Relaxed structures: In0.5Ga0.5As/Al0.75Ga0.25As0.5Sb0.5 on InP(001)

Each layer is strained to the substrate's lattice, and an alloy is one quasirandom cell.

A superlattice of the two layers (Al18As36Ga18In12Sb12), relaxed in r2SCAN:
96
Lattice="8.3226 0 0 0 8.3226 0 0 0 35.2948" pbc="T T T"
Ga 4.176 4.255 0.585
Ga 4.157 8.23 0.645
Ga 8.292 4.194 0.652
In 8.321 8.302 0.781
As 2.091 4.18 1.947
As 6.215 4.259 2.031
As 2.224 8.308 2.137
As 6.096 8.214 2.172
In 2.147 2.141 3.598
In 6.177 2.118 3.586
In 2.115 6.183 3.628
Ga 6.191 6.192 3.575
As 8.196 6.231 4.991
As 8.32 2.075 5.081
As 4.276 6.125 5.125
As 4.166 2.194 5.252
Ga 4.207 4.2 6.648
In 8.282 4.185 6.617
In 4.199 8.283 6.638
In 8.276 8.284 6.618
As 2.184 4.264 8.038
As 6.143 4.159 8.156
As 2.073 8.212 8.154
As 6.241 0.004 8.271
Ga 2.121 6.198 9.547
In 2.118 2.113 9.56
Ga 6.203 2.12 9.577
Ga 6.211 6.204 9.558
As 0.002 6.125 10.854
As 8.216 2.197 10.966
As 4.17 6.232 10.98
As 4.269 2.081 11.088
In 8.277 8.285 12.341
Ga 4.195 4.191 12.409
Ga 8.285 4.202 12.379
Ga 4.214 8.284 12.399
As 2.166 0.002 13.727
As 2.07 4.16 13.697
As 6.248 4.27 13.826
As 6.166 8.216 13.898
In 2.083 2.077 15.289
In 6.244 2.101 15.33
In 2.096 6.245 15.279
Ga 6.226 6.225 15.342
As 4.235 6.234 16.806
As 8.249 6.256 16.783
As 0.019 2.067 16.907
As 4.146 2.078 16.883
Al 0.07 4.199 18.165
Al 4.099 4.172 18.169
Ga 4.176 8.304 18.199
Al 8.312 8.285 18.22
As 2.092 4.208 19.584
As 2.095 8.282 19.568
As 6.23 8.295 19.609
Sb 6.237 4.17 19.689
Al 2.089 2.078 20.883
Al 2.162 6.254 21.013
Ga 6.24 1.944 21.077
Al 6.14 6.372 21.15
As 4.11 6.292 22.541
Sb 0.059 2.03 22.562
Sb 4.113 2.052 22.568
Sb 0.033 6.29 22.58
Ga 4.154 4.284 23.979
Al 8.321 4.157 24.094
Ga 4.057 8.219 24.09
Al 0.136 -0.001 24.226
Sb 2.123 4.188 25.629
Sb 6.193 4.203 25.629
As 2.134 8.278 25.641
Sb 6.208 8.293 25.62
Al 2.196 1.957 27.056
Al 6.102 2.077 27.172
Al 2.093 6.35 27.166
Al 6.238 6.258 27.28
As 4.107 2.04 28.594
Sb 0.029 2.055 28.583
As 0.044 6.29 28.594
As 4.125 6.281 28.586
Al 4.044 4.165 29.885
Al 0.134 4.283 30.015
Ga 4.152 8.317 30.026
Al 0.009 8.222 30.126
As 2.144 4.202 31.439
Sb 6.199 4.193 31.389
As 6.207 8.282 31.445
As 2.116 8.296 31.468
Ga 6.229 1.999 32.826
Al 2.106 2.093 32.774
Al 2.22 6.245 32.878
Al 6.092 6.327 32.946
Sb 0.01 6.205 34.313
Sb 0.003 2.128 34.355
Sb 4.169 2.059 34.417
As 4.14 6.267 34.435
